Relaxed structures from a DFT study of Au on Ga's site in Ga2O3 (C2/m)

They can include metastable forms and reference structures, such as a clean host or a free molecule. Learned potentials proposed many of the starting structures, and made any amorphous part.

A periodic cell (AuGa67O102, charge +2), relaxed in HSE06:
170
Lattice="-3.3664 -4.563 -11.2802 -1.3865 -12.168 5.6401 -10.8923 6.084 -5.6401" pbc="T T T"
Ga -13.569 1.517 -15.259
O -13.103 -4.561 -13.482
O -13.114 -1.52 -13.485
O -13.102 1.522 -13.486
Ga -10.195 -3.047 -12.938
Ga -10.194 -0.017 -12.941
O -9.199 -1.529 -12.651
O -9.214 -4.57 -12.638
Ga -13.445 -6.079 -12.325
Ga -13.426 -3.043 -12.327
Ga -13.425 0.002 -12.329
O -11.547 -6.087 -11.633
O -5.414 -4.573 -11.644
O -11.537 -3.045 -11.64
O -11.537 0.003 -11.647
O -13.613 -7.605 -10.911
O -7.466 -6.093 -10.925
O -13.596 -4.563 -10.919
O -7.459 -3.048 -10.924
O -13.586 -1.519 -10.922
Ga -5.571 -6.085 -10.254
Ga -11.713 -10.653 -10.238
Ga -11.734 -7.602 -10.239
Ga -11.71 -4.554 -10.241
Ga -5.579 -3.057 -10.228
Ga -11.7 -1.52 -10.233
Ga -11.712 1.516 -10.236
O -9.81 -7.606 -9.878
O -3.665 -6.089 -9.906
O -9.789 -4.562 -9.876
O -9.787 -1.518 -9.91
O -9.783 1.521 -9.93
Ga -8.823 -9.122 -9.676
Ga -8.824 -6.09 -9.677
Ga -8.797 -3.033 -9.629
Ga -8.805 -0.001 -9.611
O -12.039 -12.167 -9.074
O -12.047 -9.127 -9.078
O -5.943 -7.609 -9.096
O -12.05 -6.08 -9.078
O -5.938 -4.582 -9.07
O -12.042 -3.04 -9.074
O -5.921 -1.533 -9.072
O -12.038 0.002 -9.076
O -12.025 3.042 -9.083
O -8.332 -12.188 -7.857
O -8.37 -9.122 -7.831
O -8.374 -6.085 -7.831
O -8.335 -3.02 -7.85
O -8.339 0.018 -7.843
Ga -5.383 -7.606 -7.374
Ga -5.452 -13.688 -7.301
Ga -5.453 -10.648 -7.303
Ga -11.624 -9.175 -7.312
Ga -11.627 -6.034 -7.312
Ga -5.459 -4.566 -7.3
Ga -11.592 -3.023 -7.298
Ga -5.461 -1.527 -7.296
Ga -11.586 0.009 -7.298
Ga -11.591 3.046 -7.3
O -10.617 -7.604 -7.054
O -4.47 -12.164 -7.005
O -10.583 -10.654 -7.012
O -4.464 -9.128 -6.999
O -4.465 -6.083 -6.999
O -10.591 -4.553 -7.008
O -4.477 -3.049 -7.005
O -10.594 -1.512 -7.008
O -10.595 1.53 -7.015
O -10.596 4.567 -7.026
Ga -8.675 -13.726 -6.698
Ga -8.687 -10.744 -6.675
Ga -8.696 -4.465 -6.67
Ga -2.559 -3.043 -6.693
Ga -8.686 -1.486 -6.685
Ga -8.687 1.53 -6.672
Au -8.696 -7.604 -6.606
O -6.806 -7.602 -6.054
O -6.8 -13.687 -6.003
O -6.813 -10.616 -6.001
O -12.932 -9.122 -6.01
O -12.935 -6.09 -6.009
O -6.817 -4.594 -5.998
O -6.805 -1.527 -5.997
O -6.801 1.525 -5.995
O -8.844 -12.16 -5.273
O -8.858 -9.099 -5.284
O -8.863 -6.108 -5.283
O -2.701 -4.56 -5.282
O -8.853 -3.048 -5.267
O -2.716 -1.525 -5.28
O -8.851 0.005 -5.273
O -8.846 3.049 -5.276
Ga -6.955 -12.196 -4.583
Ga -13.121 -7.604 -4.6
Ga -6.958 -3.018 -4.583
Ga -6.964 0.008 -4.583
Ga -6.953 3.041 -4.587
Ga -6.894 -9.177 -4.534
Ga -6.896 -6.037 -4.535
O -5.057 -15.218 -4.268
O -5.051 -12.165 -4.269
O -5.016 -9.127 -4.28
O -11.179 -7.601 -4.323
O -5.017 -6.09 -4.28
O -11.177 -4.554 -4.287
O -5.051 -3.052 -4.267
O -11.189 -1.512 -4.266
O -5.051 -0.004 -4.272
O -11.189 1.526 -4.263
Ga -4.072 -13.696 -3.979
Ga -4.035 -10.661 -3.979
Ga -4.017 -7.609 -3.978
Ga -4.035 -4.557 -3.985
Ga -10.204 -3.027 -3.965
Ga -4.067 -1.524 -3.988
Ga -10.198 0.006 -3.976
Ga -10.19 3.042 -3.984
Ga -10.255 -9.119 -3.93
Ga -10.261 -6.079 -3.929
O -7.269 -7.606 -3.472
O -7.317 -10.658 -3.43
O -7.317 -4.555 -3.429
O -7.304 -1.516 -3.429
O -7.297 1.526 -3.428
O -3.606 -13.693 -2.207
O -3.59 -10.654 -2.205
O -9.72 -9.112 -2.199
O -3.588 -7.61 -2.205
O -9.724 -6.083 -2.197
O -3.593 -4.57 -2.21
O -9.738 -3.041 -2.196
O -3.595 -1.529 -2.216
O -3.585 1.503 -2.217
Ga -6.841 -7.607 -1.665
Ga -6.842 -1.522 -1.657
Ga -6.846 -10.654 -1.644
Ga -6.846 -4.559 -1.647
O -5.859 -12.173 -1.376
O -5.852 -9.129 -1.398
O -5.855 -6.084 -1.385
O -11.99 -4.564 -1.376
O -5.854 -3.044 -1.359
Ga -3.947 -12.172 -1.051
Ga -3.934 -9.132 -1.051
Ga -3.933 -6.092 -1.057
Ga -3.931 -3.047 -1.068
Ga -3.933 -0.011 -1.062
Ga -10.077 -7.599 -1.019
Ga -10.083 -4.556 -1.032
O -2.042 -9.129 -0.364
O -8.177 -7.598 -0.364
O -2.043 -6.08 -0.364
O -8.185 -4.562 -0.352
O -2.047 -3.044 -0.371
O -4.098 -10.653 0.356
O -4.096 -7.606 0.352
O -10.24 -6.084 0.367
O -4.101 -4.564 0.353
Ga -2.217 -10.637 1.045
Ga -2.209 -7.601 1.048
Ga -2.202 -4.571 1.025
O -6.425 -9.131 1.362
O -6.422 -6.086 1.394
Ga -5.434 -7.618 1.646
Ga -5.444 -10.656 1.651
O -2.521 -12.167 2.198
O -2.543 -9.123 2.203
O -2.568 -6.074 2.208
Ga -2.09 -12.167 3.982

A periodic cell (AuGa67O102, charge +1, net moment 1 μB), relaxed in HSE06:
170
Lattice="-3.3664 -4.563 -11.2802 -1.3865 -12.168 5.6401 -10.8923 6.084 -5.6401" pbc="T T T"
Ga -13.564 1.514 -15.261
O -13.106 -4.562 -13.485
O -13.119 -1.521 -13.483
O -13.103 1.517 -13.486
Ga -10.203 -3.047 -12.933
Ga -10.204 -0.013 -12.932
O -9.212 -4.568 -12.656
O -9.211 -1.529 -12.646
Ga -13.441 -6.084 -12.331
Ga -13.442 -3.043 -12.328
Ga -13.44 -0.001 -12.327
O -5.406 -4.567 -11.652
O -11.549 -6.085 -11.645
O -11.556 -3.038 -11.646
O -11.554 -0.002 -11.644
O -13.599 -7.608 -10.92
O -7.46 -6.081 -10.945
O -13.607 -4.56 -10.922
O -7.459 -3.049 -10.922
O -13.607 -1.52 -10.919
Ga -5.571 -6.083 -10.251
Ga -11.709 -10.65 -10.236
Ga -11.716 -7.596 -10.241
Ga -11.723 -4.545 -10.247
Ga -5.564 -3.051 -10.237
Ga -11.719 -1.516 -10.232
Ga -11.723 1.513 -10.23
O -9.793 -7.582 -9.877
O -3.66 -6.091 -9.913
O -9.813 -4.532 -9.932
O -9.808 -1.512 -9.911
O -9.817 1.503 -9.899
Ga -8.816 -6.044 -9.679
Ga -8.819 -9.111 -9.645
Ga -8.809 -3.023 -9.636
Ga -8.813 -0.004 -9.608
O -12.041 -12.164 -9.069
O -12.045 -9.124 -9.083
O -5.934 -7.608 -9.094
O -12.059 -6.071 -9.089
O -5.896 -4.567 -9.084
O -12.063 -3.033 -9.075
O -5.9 -1.538 -9.071
O -12.069 0.001 -9.071
O -12.035 3.044 -9.079
O -8.259 -5.898 -7.932
O -8.339 -2.979 -7.863
O -8.349 -12.177 -7.833
O -8.37 -9.156 -7.825
O -8.345 0.025 -7.839
Ga -5.416 -7.607 -7.351
Ga -5.447 -13.693 -7.299
Ga -5.456 -10.655 -7.295
Ga -11.617 -9.16 -7.312
Ga -11.62 -6.033 -7.322
Ga -5.46 -4.565 -7.306
Ga -11.596 -3.02 -7.303
Ga -5.452 -1.529 -7.295
Ga -11.597 0.012 -7.299
Ga -11.592 3.047 -7.299
O -10.632 -7.594 -7.076
O -4.461 -12.171 -7.013
O -10.602 -10.654 -6.996
O -4.472 -9.129 -7.006
O -4.472 -6.085 -7.004
O -10.595 -4.544 -7.025
O -4.467 -3.051 -7.005
O -10.603 -1.505 -7.01
O -10.604 1.528 -7.006
O -10.595 4.564 -7.022
Ga -8.682 -13.714 -6.684
Ga -8.679 -4.465 -6.714
Ga -2.554 -3.045 -6.691
Ga -8.689 -1.48 -6.684
Ga -8.69 1.53 -6.664
Ga -8.698 -10.719 -6.625
Au -8.697 -7.594 -6.629
O -6.79 -13.698 -6.002
O -6.791 -10.659 -5.988
O -12.934 -9.126 -6.008
O -6.801 -7.607 -6.033
O -12.929 -6.085 -6.01
O -6.797 -4.558 -5.992
O -6.798 -1.515 -5.999
O -6.795 1.523 -5.984
O -8.847 -12.2 -5.258
O -8.853 -6.07 -5.297
O -2.71 -4.56 -5.279
O -8.851 -3.036 -5.283
O -2.705 -1.524 -5.279
O -8.853 0.007 -5.27
O -8.846 3.046 -5.264
O -8.833 -9.291 -5.165
Ga -6.942 -12.199 -4.58
Ga -13.1 -7.611 -4.601
Ga -6.92 -6.049 -4.556
Ga -6.954 -3.024 -4.596
Ga -6.958 0.007 -4.582
Ga -6.954 3.042 -4.58
Ga -6.944 -9.191 -4.522
O -5.036 -15.216 -4.276
O -5.032 -12.177 -4.269
O -5.041 -9.129 -4.271
O -11.158 -7.623 -4.318
O -5.033 -6.087 -4.274
O -11.173 -4.564 -4.288
O -5.045 -3.043 -4.264
O -11.187 -1.52 -4.27
O -5.044 0.002 -4.266
O -11.191 1.521 -4.264
Ga -4.048 -13.698 -3.98
Ga -4.049 -10.655 -3.978
Ga -4.043 -7.612 -3.975
Ga -10.231 -6.091 -3.956
Ga -4.047 -4.558 -3.981
Ga -10.196 -3.037 -3.98
Ga -4.056 -1.519 -3.99
Ga -10.202 0.001 -3.977
Ga -10.196 3.038 -3.98
Ga -10.231 -9.156 -3.927
O -7.286 -7.605 -3.456
O -7.268 -10.694 -3.397
O -7.312 -4.555 -3.432
O -7.302 -1.519 -3.436
O -7.299 1.524 -3.425
O -3.59 -13.696 -2.206
O -3.596 -10.651 -2.203
O -9.732 -9.119 -2.178
O -3.602 -7.609 -2.2
O -9.726 -6.087 -2.205
O -3.601 -4.568 -2.205
O -9.733 -3.044 -2.208
O -3.587 -1.525 -2.22
O -3.585 1.513 -2.211
Ga -6.842 -7.608 -1.661
Ga -6.84 -4.56 -1.655
Ga -6.84 -1.521 -1.663
Ga -6.827 -10.664 -1.62
O -5.842 -12.185 -1.352
O -5.852 -9.127 -1.375
O -5.856 -6.085 -1.38
O -11.981 -4.566 -1.38
O -5.852 -3.042 -1.363
Ga -3.932 -3.041 -1.063
Ga -3.929 -0.006 -1.063
Ga -3.934 -12.175 -1.048
Ga -3.935 -9.13 -1.043
Ga -10.075 -7.6 -1.024
Ga -3.94 -6.089 -1.046
Ga -10.072 -4.559 -1.043
O -2.043 -9.125 -0.363
O -8.178 -7.6 -0.359
O -2.05 -6.08 -0.36
O -8.178 -4.561 -0.358
O -2.047 -3.044 -0.37
O -4.094 -10.65 0.363
O -4.099 -7.604 0.367
O -10.234 -6.087 0.364
O -4.104 -4.561 0.362
Ga -2.208 -10.642 1.044
Ga -2.208 -4.57 1.034
Ga -2.21 -7.604 1.051
O -6.425 -9.123 1.374
O -6.424 -6.076 1.387
Ga -5.44 -10.646 1.658
Ga -5.437 -7.604 1.668
O -2.513 -12.172 2.194
O -2.539 -9.128 2.205
O -2.558 -6.08 2.211
Ga -2.082 -12.168 3.977

A periodic cell (AuGa67O102), relaxed in HSE06:
170
Lattice="-3.3664 -4.563 -11.2802 -1.3865 -12.168 5.6401 -10.8923 6.084 -5.6401" pbc="T T T"
Ga -13.564 1.508 -15.264
O -13.109 -4.562 -13.486
O -13.125 -1.524 -13.481
O -13.109 1.509 -13.487
Ga -10.209 -3.051 -12.927
Ga -10.214 -0.015 -12.924
O -9.207 -4.567 -12.67
O -9.22 -1.532 -12.643
Ga -13.434 -6.089 -12.336
Ga -13.458 -3.043 -12.327
Ga -13.461 -0.006 -12.326
O -11.547 -6.084 -11.655
O -5.393 -4.564 -11.671
O -11.571 -3.031 -11.653
O -11.572 -0.008 -11.642
O -7.449 -6.077 -10.968
O -13.578 -7.609 -10.931
O -13.613 -4.555 -10.924
O -7.453 -3.059 -10.918
O -13.624 -1.521 -10.916
Ga -5.568 -6.082 -10.252
Ga -11.729 -4.537 -10.25
Ga -5.537 -3.043 -10.254
Ga -11.702 -10.648 -10.234
Ga -11.69 -7.588 -10.242
Ga -11.73 -1.513 -10.233
Ga -11.738 1.508 -10.227
O -9.833 -4.51 -9.975
O -9.771 -7.551 -9.866
O -3.649 -6.101 -9.93
O -9.822 -1.509 -9.912
O -9.852 1.486 -9.875
Ga -8.786 -5.997 -9.661
Ga -8.816 -9.095 -9.613
Ga -8.812 -3.021 -9.635
Ga -8.815 -0.006 -9.608
O -12.04 -12.162 -9.065
O -12.038 -9.12 -9.087
O -5.927 -7.61 -9.095
O -12.07 -6.064 -9.098
O -5.799 -4.549 -9.116
O -12.079 -3.027 -9.074
O -5.869 -1.546 -9.07
O -12.098 -0.002 -9.066
O -12.044 3.045 -9.077
O -8.088 -5.675 -8.05
O -8.338 -2.909 -7.87
O -8.361 -12.173 -7.813
O -8.389 -9.18 -7.802
O -8.347 0.045 -7.837
Ga -5.457 -10.662 -7.288
Ga -11.615 -9.155 -7.309
Ga -5.457 -7.61 -7.333
Ga -11.613 -6.029 -7.332
Ga -5.48 -4.573 -7.32
Ga -11.591 -3.015 -7.308
Ga -5.444 -1.537 -7.292
Ga -11.608 0.017 -7.301
Ga -11.591 3.048 -7.3
O -10.653 -7.589 -7.086
O -4.45 -12.176 -7.023
O -10.62 -10.659 -6.979
O -4.483 -9.128 -7.011
O -4.489 -6.093 -7.005
O -10.587 -4.537 -7.047
O -4.466 -3.061 -7.001
O -10.613 -1.493 -7.007
O -10.61 1.528 -6.998
O -10.591 4.564 -7.026
Ga -8.648 -4.458 -6.775
Ga -8.687 -13.712 -6.668
Ga -2.559 -3.051 -6.691
Ga -8.692 -1.461 -6.68
Ga -8.69 1.537 -6.658
Ga -8.708 -10.709 -6.579
Au -8.716 -7.588 -6.64
O -6.775 -13.71 -6.004
O -6.774 -10.696 -5.978
O -12.941 -9.133 -6.007
O -6.817 -7.619 -6.014
O -12.924 -6.079 -6.015
O -6.78 -4.53 -5.978
O -6.788 -1.498 -5.995
O -6.786 1.524 -5.972
O -8.851 -6.047 -5.315
O -2.722 -4.564 -5.276
O -8.847 -3.024 -5.296
O -2.695 -1.526 -5.279
O -8.852 0.013 -5.267
O -8.842 3.041 -5.254
O -8.843 -12.258 -5.245
O -8.817 -9.497 -5.035
Ga -6.926 -12.205 -4.575
Ga -13.086 -7.619 -4.605
Ga -6.943 -6.062 -4.577
Ga -6.955 -3.029 -4.605
Ga -6.95 0.007 -4.58
Ga -6.951 3.043 -4.573
Ga -6.982 -9.211 -4.506
O -5.002 -15.209 -4.297
O -5.006 -12.19 -4.277
O -5.056 -9.129 -4.266
O -11.147 -7.639 -4.315
O -5.048 -6.088 -4.267
O -11.168 -4.572 -4.293
O -5.044 -3.035 -4.257
O -11.185 -1.528 -4.272
O -5.036 0.01 -4.258
O -11.192 1.513 -4.265
Ga -4.016 -13.7 -3.982
Ga -4.061 -10.651 -3.977
Ga -4.062 -7.612 -3.971
Ga -10.208 -6.101 -3.977
Ga -4.062 -4.56 -3.978
Ga -10.185 -3.047 -3.995
Ga -4.048 -1.515 -3.993
Ga -10.204 -0.006 -3.977
Ga -10.198 3.03 -3.977
Ga -10.225 -9.186 -3.921
O -7.188 -10.732 -3.362
O -7.302 -7.61 -3.444
O -7.312 -4.56 -3.435
O -7.3 -1.52 -3.437
O -7.299 1.522 -3.422
O -3.576 -13.703 -2.204
O -3.603 -10.65 -2.2
O -9.743 -9.118 -2.161
O -3.611 -7.606 -2.195
O -9.724 -6.088 -2.214
O -3.61 -4.567 -2.201
O -9.725 -3.046 -2.22
O -3.579 -1.524 -2.226
O -3.582 1.52 -2.205
Ga -6.843 -7.613 -1.659
Ga -6.835 -4.563 -1.663
Ga -6.834 -1.521 -1.666
Ga -6.801 -10.677 -1.59
O -5.847 -9.125 -1.352
O -5.857 -6.089 -1.376
O -11.967 -4.568 -1.393
O -5.851 -3.043 -1.365
O -5.824 -12.203 -1.322
Ga -10.059 -4.56 -1.052
Ga -3.932 -3.034 -1.057
Ga -3.921 -0.006 -1.062
Ga -3.921 -12.181 -1.046
Ga -3.933 -9.128 -1.038
Ga -10.071 -7.597 -1.025
Ga -3.946 -6.086 -1.035
O -2.04 -9.124 -0.365
O -8.176 -7.601 -0.353
O -2.056 -6.08 -0.357
O -8.168 -4.56 -0.361
O -2.044 -3.048 -0.37
O -4.089 -10.646 0.369
O -4.099 -7.603 0.38
O -10.227 -6.09 0.361
O -4.108 -4.56 0.373
Ga -2.198 -10.645 1.04
Ga -2.212 -4.571 1.041
Ga -2.209 -7.606 1.054
O -6.422 -9.115 1.385
O -6.421 -6.065 1.387
Ga -5.433 -10.637 1.666
Ga -5.437 -7.591 1.688
O -2.506 -12.177 2.186
O -2.535 -9.133 2.205
O -2.552 -6.086 2.215
Ga -2.071 -12.168 3.967
Ga -2.071 -9.134 3.979

A periodic cell (AuGa67O102, charge +2), relaxed in DD-r2SCAN (26.5% exact exchange):
170
Lattice="-3.3153 -4.5262 -11.2031 -1.3831 -12.0698 5.6015 -10.7797 6.0349 -5.6015" pbc="T T T"
Ga -13.409 1.506 -15.153
O -12.947 -4.524 -13.39
O -12.958 -1.507 -13.392
O -12.946 1.511 -13.394
Ga -10.081 -0.015 -12.852
Ga -10.082 -3.022 -12.85
O -9.103 -4.533 -12.554
O -9.088 -1.515 -12.567
Ga -13.295 -6.029 -12.24
Ga -13.275 -3.018 -12.241
Ga -13.275 0.004 -12.243
O -5.341 -4.535 -11.559
O -11.406 -3.019 -11.556
O -11.405 0.005 -11.563
O -11.415 -6.037 -11.549
O -7.379 -6.043 -10.854
O -7.372 -3.023 -10.852
O -13.441 -1.506 -10.85
O -13.469 -7.543 -10.84
O -13.451 -4.526 -10.848
Ga -11.587 -10.566 -10.168
Ga -11.607 -7.54 -10.169
Ga -5.503 -6.036 -10.182
Ga -11.583 -4.517 -10.171
Ga -5.511 -3.032 -10.158
Ga -11.574 -1.507 -10.163
Ga -11.585 1.504 -10.165
O -9.676 1.509 -9.859
O -9.703 -7.544 -9.806
O -3.616 -6.039 -9.833
O -9.683 -4.523 -9.807
O -9.68 -1.505 -9.839
Ga -8.72 -9.049 -9.609
Ga -8.721 -6.039 -9.61
Ga -8.694 -3.008 -9.563
Ga -8.7 -0.001 -9.544
O -11.919 -12.067 -9.011
O -11.928 -9.053 -9.017
O -5.882 -7.546 -9.03
O -11.93 -6.03 -9.017
O -5.877 -4.544 -9.006
O -11.922 -3.015 -9.011
O -5.859 -1.52 -9.009
O -11.918 0.003 -9.013
O -11.903 3.019 -9.019
O -8.234 -12.089 -7.803
O -8.274 -9.049 -7.779
O -8.277 -6.034 -7.779
O -8.237 -2.995 -7.796
O -8.239 0.019 -7.789
Ga -5.393 -13.578 -7.251
Ga -5.393 -10.562 -7.252
Ga -11.511 -9.1 -7.264
Ga -5.321 -7.544 -7.32
Ga -11.514 -5.984 -7.263
Ga -5.399 -4.528 -7.25
Ga -11.476 -2.999 -7.248
Ga -5.402 -1.513 -7.246
Ga -11.47 0.009 -7.248
Ga -11.474 3.022 -7.249
O -4.414 -12.066 -6.959
O -10.471 -10.565 -6.966
O -4.406 -9.055 -6.953
O -10.508 -7.542 -7.01
O -4.407 -6.031 -6.953
O -10.478 -4.517 -6.963
O -4.42 -3.023 -6.959
O -10.481 -1.5 -6.962
O -10.481 1.518 -6.969
O -10.482 4.53 -6.98
Ga -8.581 -13.614 -6.651
Ga -8.594 -10.657 -6.629
Au -8.602 -7.542 -6.563
Ga -8.602 -4.428 -6.625
Ga -2.522 -3.017 -6.645
Ga -8.592 -1.473 -6.638
Ga -8.592 1.518 -6.626
O -6.723 -13.576 -5.958
O -6.737 -10.529 -5.958
O -12.798 -9.047 -5.964
O -6.725 -7.541 -6.009
O -12.802 -6.04 -5.962
O -6.741 -4.557 -5.955
O -6.729 -1.514 -5.952
O -6.724 1.514 -5.95
O -8.769 -9.028 -5.25
O -8.755 -12.063 -5.24
O -8.772 -6.056 -5.25
O -2.669 -4.522 -5.249
O -8.764 -3.021 -5.234
O -2.685 -1.512 -5.246
O -8.762 0.006 -5.24
O -8.757 3.026 -5.243
Ga -6.884 -12.097 -4.552
Ga -12.989 -7.541 -4.568
Ga -6.887 -2.992 -4.552
Ga -6.892 0.009 -4.552
Ga -6.882 3.017 -4.556
Ga -6.824 -9.103 -4.504
Ga -6.826 -5.987 -4.505
O -11.065 -7.539 -4.292
O -11.067 -4.515 -4.255
O -5.004 -15.095 -4.235
O -4.998 -12.065 -4.236
O -4.964 -9.052 -4.248
O -4.965 -6.041 -4.248
O -4.999 -3.028 -4.235
O -11.079 -1.498 -4.233
O -4.999 -0.004 -4.24
O -11.08 1.516 -4.229
Ga -4.022 -13.584 -3.951
Ga -3.985 -10.574 -3.951
Ga -3.986 -4.521 -3.957
Ga -4.017 -1.512 -3.96
Ga -10.082 3.019 -3.955
Ga -10.144 -9.046 -3.903
Ga -3.967 -7.547 -3.95
Ga -10.15 -6.028 -3.902
Ga -10.096 -3.001 -3.937
Ga -10.09 0.008 -3.947
O -7.251 -10.572 -3.406
O -7.205 -7.544 -3.449
O -7.251 -4.517 -3.406
O -7.238 -1.503 -3.405
O -7.232 1.514 -3.404
O -3.559 -13.581 -2.191
O -3.544 -10.567 -2.19
O -9.616 -9.038 -2.183
O -3.543 -7.548 -2.189
O -9.62 -6.033 -2.182
O -3.548 -4.533 -2.195
O -9.634 -3.016 -2.181
O -3.549 -1.517 -2.201
O -3.54 1.492 -2.202
Ga -6.78 -7.545 -1.655
Ga -6.784 -10.567 -1.634
Ga -6.784 -4.521 -1.637
Ga -6.781 -1.508 -1.646
O -5.799 -12.074 -1.369
O -5.793 -9.054 -1.392
O -5.797 -6.034 -1.38
O -11.872 -4.527 -1.369
O -5.795 -3.018 -1.352
Ga -3.891 -3.022 -1.059
Ga -3.892 -0.01 -1.054
Ga -3.907 -12.073 -1.042
Ga -3.894 -9.058 -1.042
Ga -9.978 -7.537 -1.012
Ga -3.894 -6.043 -1.049
Ga -9.984 -4.518 -1.024
O -2.02 -9.055 -0.357
O -8.097 -7.536 -0.358
O -2.021 -6.031 -0.356
O -2.024 -3.019 -0.363
O -8.104 -4.524 -0.345
O -4.062 -7.544 0.346
O -4.066 -4.527 0.347
O -4.064 -10.566 0.35
O -10.147 -6.035 0.361
Ga -2.199 -10.55 1.038
Ga -2.193 -7.539 1.041
Ga -2.186 -4.533 1.02
O -6.37 -9.058 1.356
O -6.367 -6.037 1.387
Ga -5.391 -10.57 1.641
Ga -5.382 -7.557 1.635
O -2.508 -12.068 2.184
O -2.531 -9.048 2.19
O -2.557 -6.023 2.195
Ga -2.082 -12.068 3.956

A periodic cell (AuGa67O102, charge +1, net moment 1 μB), relaxed in DD-r2SCAN (26.5% exact exchange):
170
Lattice="-3.3153 -4.5262 -11.2031 -1.3831 -12.0698 5.6015 -10.7797 6.0349 -5.6015" pbc="T T T"
Ga -13.405 1.503 -15.157
O -12.951 -4.525 -13.394
O -12.963 -1.508 -13.393
O -12.947 1.507 -13.395
Ga -10.089 -3.022 -12.846
Ga -10.09 -0.012 -12.846
O -9.101 -4.53 -12.572
O -9.1 -1.516 -12.563
Ga -13.291 -6.034 -12.246
Ga -13.292 -3.018 -12.244
Ga -13.29 0.001 -12.243
O -11.417 -6.035 -11.562
O -5.332 -4.53 -11.569
O -11.424 -3.012 -11.564
O -11.422 -0.001 -11.561
O -13.455 -7.545 -10.85
O -7.373 -6.032 -10.874
O -13.462 -4.522 -10.852
O -7.372 -3.025 -10.851
O -13.462 -1.507 -10.849
Ga -11.583 -10.564 -10.168
Ga -11.589 -7.534 -10.172
Ga -5.504 -6.033 -10.18
Ga -11.596 -4.508 -10.178
Ga -5.495 -3.026 -10.168
Ga -11.593 -1.503 -10.164
Ga -11.597 1.502 -10.161
O -9.705 -4.495 -9.861
O -9.686 -7.521 -9.806
O -3.611 -6.041 -9.843
O -9.7 -1.5 -9.841
O -9.71 1.491 -9.829
Ga -8.715 -9.039 -9.58
Ga -8.713 -5.995 -9.614
Ga -8.704 -2.998 -9.57
Ga -8.708 -0.004 -9.543
O -11.92 -12.065 -9.008
O -11.926 -9.05 -9.023
O -5.873 -7.545 -9.029
O -11.94 -6.021 -9.029
O -5.832 -4.529 -9.022
O -11.942 -3.009 -9.013
O -5.837 -1.526 -9.009
O -11.948 0.001 -9.009
O -11.913 3.021 -9.017
O -8.162 -5.848 -7.878
O -8.25 -12.078 -7.781
O -8.272 -9.084 -7.775
O -8.239 -2.955 -7.809
O -8.245 0.026 -7.786
Ga -5.388 -13.582 -7.251
Ga -11.504 -9.086 -7.264
Ga -5.354 -7.545 -7.3
Ga -11.507 -5.984 -7.275
Ga -5.402 -4.527 -7.257
Ga -11.479 -2.995 -7.254
Ga -11.481 0.012 -7.25
Ga -5.396 -10.569 -7.247
Ga -5.394 -1.516 -7.246
Ga -11.475 3.022 -7.25
O -4.405 -12.072 -6.969
O -10.489 -10.566 -6.952
O -4.414 -9.056 -6.962
O -10.524 -7.532 -7.034
O -4.414 -6.034 -6.96
O -10.482 -4.508 -6.98
O -4.411 -3.025 -6.96
O -10.489 -1.492 -6.965
O -10.489 1.516 -6.961
O -10.481 4.528 -6.978
Ga -8.586 -4.428 -6.665
Ga -8.587 -13.603 -6.638
Ga -8.604 -10.632 -6.581
Au -8.603 -7.531 -6.588
Ga -2.518 -3.019 -6.644
Ga -8.594 -1.468 -6.638
Ga -8.595 1.519 -6.62
O -6.713 -13.587 -5.958
O -12.801 -9.051 -5.963
O -6.722 -7.544 -5.989
O -12.796 -6.035 -5.965
O -6.721 -1.502 -5.954
O -6.714 -10.573 -5.945
O -6.721 -4.521 -5.948
O -6.719 1.512 -5.94
O -8.764 -6.015 -5.265
O -8.762 -3.01 -5.25
O -8.756 -12.103 -5.227
O -2.678 -4.523 -5.247
O -2.673 -1.511 -5.247
O -8.763 0.008 -5.238
O -8.756 3.022 -5.234
O -8.744 -9.217 -5.135
Ga -6.87 -12.1 -4.55
Ga -12.969 -7.548 -4.571
Ga -6.883 -2.999 -4.565
Ga -6.887 0.008 -4.552
Ga -6.882 3.018 -4.55
Ga -6.873 -9.116 -4.494
Ga -6.85 -5.999 -4.527
O -11.046 -7.559 -4.289
O -11.063 -4.525 -4.256
O -4.984 -15.092 -4.245
O -4.979 -12.078 -4.238
O -4.988 -9.054 -4.241
O -4.98 -6.038 -4.243
O -4.993 -3.018 -4.233
O -11.077 -1.506 -4.239
O -4.992 0.003 -4.234
O -11.081 1.51 -4.232
Ga -3.998 -13.587 -3.953
Ga -4 -10.568 -3.951
Ga -3.998 -4.521 -3.954
Ga -10.089 -3.01 -3.952
Ga -4.006 -1.506 -3.963
Ga -10.088 3.015 -3.953
Ga -10.122 -9.082 -3.903
Ga -3.993 -7.549 -3.948
Ga -10.121 -6.039 -3.93
Ga -10.094 0.002 -3.95
O -7.201 -10.607 -3.374
O -7.221 -7.542 -3.435
O -7.245 -4.517 -3.41
O -7.236 -1.506 -3.412
O -7.233 1.513 -3.402
O -3.544 -13.584 -2.191
O -3.551 -10.564 -2.189
O -9.628 -9.045 -2.166
O -3.556 -7.546 -2.186
O -9.622 -6.037 -2.191
O -3.555 -4.53 -2.192
O -9.629 -3.018 -2.194
O -3.542 -1.512 -2.205
O -3.539 1.502 -2.197
Ga -6.781 -7.546 -1.653
Ga -6.778 -1.507 -1.653
Ga -6.765 -10.577 -1.611
Ga -6.778 -4.522 -1.645
O -5.793 -9.052 -1.37
O -5.797 -6.035 -1.376
O -11.863 -4.528 -1.374
O -5.793 -3.016 -1.356
O -5.783 -12.086 -1.346
Ga -3.891 -3.016 -1.056
Ga -3.888 -0.005 -1.056
Ga -3.894 -12.076 -1.04
Ga -3.896 -9.055 -1.036
Ga -9.976 -7.538 -1.018
Ga -3.9 -6.039 -1.04
Ga -9.974 -4.521 -1.036
O -2.022 -9.051 -0.358
O -8.098 -7.538 -0.354
O -2.028 -6.031 -0.355
O -8.098 -4.523 -0.353
O -2.024 -3.019 -0.363
O -4.059 -10.563 0.356
O -4.064 -7.542 0.359
O -10.141 -6.037 0.356
O -4.069 -4.524 0.354
Ga -2.19 -10.555 1.036
Ga -2.194 -7.541 1.042
Ga -2.191 -4.532 1.026
O -6.37 -9.049 1.366
O -6.369 -6.028 1.378
Ga -5.387 -10.56 1.647
Ga -5.385 -7.543 1.656
O -2.501 -12.073 2.179
O -2.528 -9.053 2.19
O -2.547 -6.03 2.196
Ga -2.074 -12.069 3.949
